Relaxed structures: Fm-3m CaF2(110) on Cmcm InPO4(001)

4 cells of CaF2(110) on 4 of InPO4(001), with [1-11] along [1-10]; the film is strained by +3.5% and −1.8% in the plane and −1.0% along its normal. The learned potential PET-MAD placed the film on the substrate, for up to three pairs of terminations. DFT then relaxed up to 6 Å on each side of the interface, with the rest of the substrate held and the rest of the film rigid, and the same atoms of each slab alone.

The interface (40 Ca, 80 F, 24 In, 96 O and 24 P atoms), relaxed in r2SCAN+rVV10:
264
Lattice="-9.5663 0 0 3.6287 -8.8514 0 0 0 53.76" pbc="T T F"
O -2.932 -7.827 7.406
O 1.851 -7.827 7.406
O -4.778 -2.372 7.438
O 0.005 -2.372 7.438
In -5.1 -0.356 7.648
In -0.316 -0.356 7.648
O -6.585 -3.676 8.738
O -1.802 -3.676 8.738
P -3.568 -7.335 8.769
P 1.215 -7.335 8.769
O -3.827 -5.853 8.768
O 0.957 -5.853 8.768
O -4.923 -8.157 8.851
O -0.14 -8.157 8.851
P -5.383 -2.787 8.868
P -0.599 -2.787 8.868
O -5.806 -1.337 9.365
O -1.023 -1.337 9.365
O -4.374 -3.249 9.881
O 0.409 -3.249 9.881
O -2.731 -7.68 9.984
O 2.052 -7.68 9.984
In -2.943 -4.612 10.332
In 1.841 -4.612 10.332
In -4.835 -0.016 10.764
In -0.052 -0.016 10.764
O -6.031 -5.554 11.002
O -1.248 -5.554 11.002
O -7.878 -1.063 11.068
O -3.095 -1.063 11.068
O -5.373 -7.547 12.329
O -0.59 -7.547 12.329
P -5.391 -5.971 12.312
P -0.608 -5.971 12.312
O -3.928 -5.44 12.266
O 0.856 -5.44 12.266
O -7.217 -3.164 12.259
O -2.434 -3.164 12.259
P -7.238 -1.615 12.324
P -2.455 -1.615 12.324
O -5.757 -1.068 12.372
O -0.974 -1.068 12.372
O -6.057 -5.563 13.611
O -1.273 -5.563 13.611
O -7.871 -1.137 13.611
O -3.088 -1.137 13.611
In -2.969 -4.426 14.017
In 1.814 -4.426 14.017
In -4.783 0 14.017
In 0 0 14.017
O -2.85 -7.714 14.422
O 1.933 -7.714 14.422
O -4.664 -3.288 14.422
O 0.119 -3.288 14.422
O -4.967 -7.826 15.712
O -0.184 -7.826 15.712
P -3.503 -7.276 15.712
P 1.28 -7.276 15.712
O -3.549 -5.712 15.712
O 1.234 -5.712 15.712
O -6.781 -3.401 15.712
O -1.998 -3.401 15.712
P -5.318 -2.85 15.712
P -0.534 -2.85 15.712
O -5.363 -1.287 15.712
O -0.58 -1.287 15.712
O -2.85 -7.714 17.003
O 1.933 -7.714 17.003
O -4.664 -3.288 17.003
O 0.119 -3.288 17.003
In -2.969 -4.426 17.408
In 1.814 -4.426 17.408
In -4.783 0 17.408
In 0 0 17.408
O -6.057 -5.563 17.814
O -1.273 -5.563 17.814
O -7.871 -1.137 17.814
O -3.088 -1.137 17.814
O -5.357 -7.565 19.104
O -0.574 -7.565 19.104
P -5.403 -6.001 19.104
P -0.62 -6.001 19.104
O -3.939 -5.451 19.104
O 0.844 -5.451 19.104
O -7.172 -3.139 19.104
O -2.389 -3.139 19.104
P -7.218 -1.576 19.104
P -2.434 -1.576 19.104
O -5.754 -1.025 19.104
O -0.971 -1.025 19.104
O -6.057 -5.563 20.395
O -1.273 -5.563 20.395
O -7.871 -1.137 20.395
O -3.088 -1.137 20.395
In -2.969 -4.426 20.8
In 1.814 -4.426 20.8
In -4.783 0 20.8
In 0 0 20.8
O -2.85 -7.714 21.205
O 1.933 -7.714 21.205
O -4.664 -3.288 21.205
O 0.119 -3.288 21.205
O -4.988 -7.864 22.528
O -0.207 -7.795 22.512
P -3.538 -7.305 22.49
P 1.268 -7.284 22.495
O -3.589 -5.73 22.455
O 1.268 -5.713 22.499
O -1.988 -3.406 22.47
O -6.776 -3.349 22.459
P -5.29 -2.813 22.498
P -0.518 -2.839 22.503
O -5.311 -1.26 22.551
O -0.577 -1.283 22.552
O -2.875 -7.668 23.805
O 1.888 -7.733 23.802
O -4.65 -3.37 23.753
O 0.142 -3.35 23.764
In -2.945 -4.495 24.065
In -7.67 -4.392 24.101
In 3.526 -8.802 24.412
In -1.147 -8.619 24.401
O -6.112 -5.63 24.708
O -1.272 -5.578 24.73
O -8.06 -1.173 24.692
O -3.366 -1.192 24.762
O -2.05 -3.149 25.503
O -6.695 -3.046 25.529
P -7.153 -1.549 25.831
O -0.159 -7.405 25.934
P -0.442 -5.921 25.947
O -3.983 -5.276 25.938
P -2.491 -1.669 25.887
O -5.179 -7.55 25.976
P -5.369 -6.045 25.958
O 0.871 -5.047 25.996
O -5.961 -0.636 26.006
O -1.259 -0.81 26.075
In -2.735 -4.151 27.225
O -3.256 -2.01 27.23
O -7.859 -1.788 27.216
O -6.099 -5.622 27.28
O -1.181 -5.518 27.284
In -7.327 -3.921 27.335
F -3.666 -4.749 28.969
F -6.248 -3.041 28.988
Ca 2.695 -7.314 29.068
F 1.509 -4.776 29.079
F -1.695 -3.208 29.122
Ca -7.427 -0.455 29.108
F -4.607 -7.253 29.247
F -0.175 -0.557 29.235
Ca -4.105 -2.451 29.338
F 0.406 -7.135 29.402
Ca -0.61 -5.176 29.446
F -5.175 -0.56 29.426
Ca -3.979 -6.055 31.046
F -6.338 -6.014 30.96
F -7.978 -1.704 30.976
Ca -0.845 -1.665 31.039
Ca -0.575 -8.271 31.108
F 1.901 -8.333 31.136
F -1.615 -6.068 31.138
Ca -7.121 -3.844 31.119
F -3.195 -1.589 31.137
F -3.023 -8.205 31.171
F 0.068 -3.871 31.167
F -4.793 -3.782 31.152
Ca 2.554 -7.179 32.967
F -4.689 -7.14 32.975
F 0.163 -7.132 32.981
F 1.674 -4.979 32.99
F -3.143 -4.94 32.995
Ca -0.761 -4.949 33.037
F -1.645 -2.769 32.991
F -6.43 -2.717 33.004
Ca -4.015 -2.74 33.028
F -4.937 -0.554 32.993
F -0.102 -0.574 32.964
Ca -7.333 -0.524 32.972
F -2.956 -8.261 34.885
Ca -0.573 -8.275 34.885
F 1.809 -8.287 34.886
Ca -3.872 -6.062 34.885
F -1.489 -6.074 34.886
F -6.255 -6.048 34.885
F -4.788 -3.861 34.886
Ca -7.171 -3.849 34.885
F 0.013 -3.835 34.885
F -8.087 -1.649 34.886
F -3.286 -1.622 34.885
Ca -0.903 -1.636 34.885
F -4.623 -7.181 36.786
F 0.178 -7.154 36.785
Ca 2.56 -7.168 36.785
Ca -0.738 -4.955 36.785
F 1.644 -4.968 36.786
F -3.121 -4.942 36.785
F -1.654 -2.755 36.786
F -6.42 -2.729 36.785
Ca -4.037 -2.743 36.785
Ca -7.336 -0.53 36.785
F -4.953 -0.542 36.786
F -0.152 -0.516 36.785
F -2.956 -8.261 38.685
Ca -0.573 -8.275 38.685
F 1.809 -8.287 38.685
Ca -3.872 -6.062 38.685
F -1.489 -6.074 38.685
F -6.255 -6.048 38.685
F -4.788 -3.861 38.685
Ca -7.171 -3.849 38.685
F 0.013 -3.835 38.685
F -8.087 -1.649 38.685
F -3.286 -1.622 38.685
Ca -0.903 -1.636 38.685
F -4.623 -7.181 40.585
F 0.178 -7.154 40.585
Ca 2.56 -7.168 40.585
Ca -0.738 -4.955 40.585
F 1.644 -4.968 40.585
F -3.121 -4.942 40.585
F -1.654 -2.755 40.585
F -6.42 -2.729 40.585
Ca -4.037 -2.743 40.585
Ca -7.336 -0.53 40.585
F -4.953 -0.542 40.585
F -0.152 -0.516 40.585
F -2.957 -8.265 42.498
Ca -0.573 -8.275 42.462
F 1.813 -8.284 42.497
F -6.255 -6.052 42.498
Ca -3.872 -6.063 42.462
F -1.485 -6.071 42.497
F -4.784 -3.858 42.497
Ca -7.171 -3.85 42.462
F 0.012 -3.839 42.498
F -8.083 -1.645 42.497
F -3.287 -1.627 42.498
Ca -0.903 -1.637 42.462
F -4.626 -7.19 44.361
F 0.185 -7.15 44.361
F 1.641 -4.977 44.361
F -3.114 -4.937 44.361
F -1.657 -2.764 44.361
F -6.412 -2.724 44.361
F -4.956 -0.552 44.361
F -0.145 -0.511 44.361
Ca 2.561 -7.171 44.46
Ca -0.737 -4.959 44.46
Ca -4.036 -2.746 44.46
Ca -7.335 -0.533 44.46
Ca -0.572 -8.278 46.124
Ca -3.87 -6.066 46.124
Ca -7.169 -3.853 46.124
Ca -0.902 -1.64 46.124
F 1.778 -8.339 46.291
F -2.923 -8.219 46.298
F -1.521 -6.126 46.291
F -6.221 -6.006 46.298
F -4.819 -3.913 46.291
F 0.046 -3.793 46.298
F -8.118 -1.701 46.291
F -3.252 -1.581 46.298

The strained slab of Fm-3m CaF2(110) alone (40 Ca and 80 F atoms), relaxed in r2SCAN+rVV10:
120
Lattice="-9.5663 0 0 3.6287 -8.8514 0 0 0 30.24" pbc="T T F"
F -4.659 -7.231 6.584
F 0.201 -7.116 6.583
F 1.608 -5.018 6.584
F -3.098 -4.903 6.583
F -1.69 -2.805 6.584
F -6.397 -2.691 6.583
F -4.989 -0.592 6.584
F -0.129 -0.478 6.583
Ca 2.554 -7.173 6.731
Ca -0.745 -4.96 6.731
Ca -4.043 -2.748 6.731
Ca -7.342 -0.535 6.731
Ca -0.58 -8.279 8.409
Ca -3.878 -6.066 8.409
Ca -7.177 -3.853 8.409
Ca -0.91 -1.641 8.409
F -2.96 -8.262 8.5
F 1.8 -8.296 8.5
F -1.498 -6.083 8.5
F -6.258 -6.049 8.5
F -4.797 -3.87 8.5
F 0.009 -3.836 8.5
F -8.096 -1.657 8.5
F -3.289 -1.623 8.5
F -4.629 -7.184 10.366
F 0.17 -7.16 10.366
Ca 2.554 -7.172 10.398
Ca -0.745 -4.959 10.398
F 1.639 -4.971 10.366
F -3.129 -4.947 10.366
F -1.66 -2.758 10.366
F -6.428 -2.735 10.366
Ca -4.044 -2.746 10.398
Ca -7.343 -0.533 10.398
F -4.959 -0.545 10.366
F -0.16 -0.522 10.366
F -2.963 -8.264 12.269
Ca -0.581 -8.278 12.269
F 1.802 -8.291 12.269
F -6.262 -6.052 12.269
Ca -3.879 -6.065 12.269
F -1.497 -6.078 12.269
Ca -7.178 -3.853 12.269
F -4.795 -3.865 12.269
F 0.006 -3.839 12.269
F -8.094 -1.652 12.269
F -3.293 -1.626 12.269
Ca -0.911 -1.64 12.269
F -4.63 -7.184 14.169
F 0.171 -7.158 14.169
Ca 2.553 -7.172 14.169
Ca -0.746 -4.959 14.169
F 1.637 -4.971 14.169
F -3.128 -4.945 14.169
F -1.662 -2.758 14.169
F -6.427 -2.732 14.169
Ca -4.044 -2.746 14.169
Ca -7.343 -0.533 14.169
F -4.96 -0.546 14.169
F -0.159 -0.519 14.169
F -2.963 -8.264 16.069
Ca -0.581 -8.278 16.069
F 1.802 -8.291 16.069
F -6.262 -6.052 16.069
Ca -3.879 -6.065 16.069
F -1.497 -6.078 16.069
Ca -7.178 -3.853 16.069
F -4.795 -3.865 16.069
F 0.006 -3.839 16.069
F -8.094 -1.652 16.069
F -3.293 -1.626 16.069
Ca -0.911 -1.64 16.069
F -4.63 -7.184 17.969
F 0.171 -7.158 17.969
Ca 2.553 -7.172 17.969
Ca -0.746 -4.959 17.969
F 1.637 -4.971 17.969
F -3.128 -4.945 17.969
F -1.662 -2.758 17.969
F -6.427 -2.732 17.969
Ca -4.044 -2.746 17.969
Ca -7.343 -0.533 17.969
F -4.96 -0.546 17.969
F -0.159 -0.519 17.969
Ca -0.581 -8.279 19.846
Ca -3.879 -6.066 19.846
Ca -7.178 -3.853 19.846
Ca -0.911 -1.64 19.846
F -2.964 -8.269 19.882
F 1.806 -8.287 19.881
F -6.262 -6.056 19.882
F -1.493 -6.074 19.881
F -4.791 -3.861 19.881
F 0.005 -3.843 19.882
F -8.09 -1.649 19.881
F -3.294 -1.63 19.882
F -4.633 -7.194 21.745
F 0.178 -7.153 21.744
F 1.634 -4.981 21.745
F -3.121 -4.94 21.744
F -1.665 -2.768 21.745
F -6.42 -2.728 21.744
F -4.963 -0.555 21.745
F -0.152 -0.515 21.744
Ca 2.554 -7.175 21.843
Ca -0.745 -4.962 21.843
Ca -4.043 -2.749 21.843
Ca -7.342 -0.536 21.843
Ca -0.579 -8.282 23.508
Ca -3.878 -6.069 23.508
Ca -7.176 -3.856 23.508
Ca -0.909 -1.643 23.508
F 1.771 -8.343 23.675
F -2.93 -8.223 23.682
F -1.528 -6.13 23.675
F -6.229 -6.01 23.682
F -4.827 -3.917 23.675
F 0.039 -3.797 23.682
F -8.125 -1.704 23.675
F -3.26 -1.584 23.682
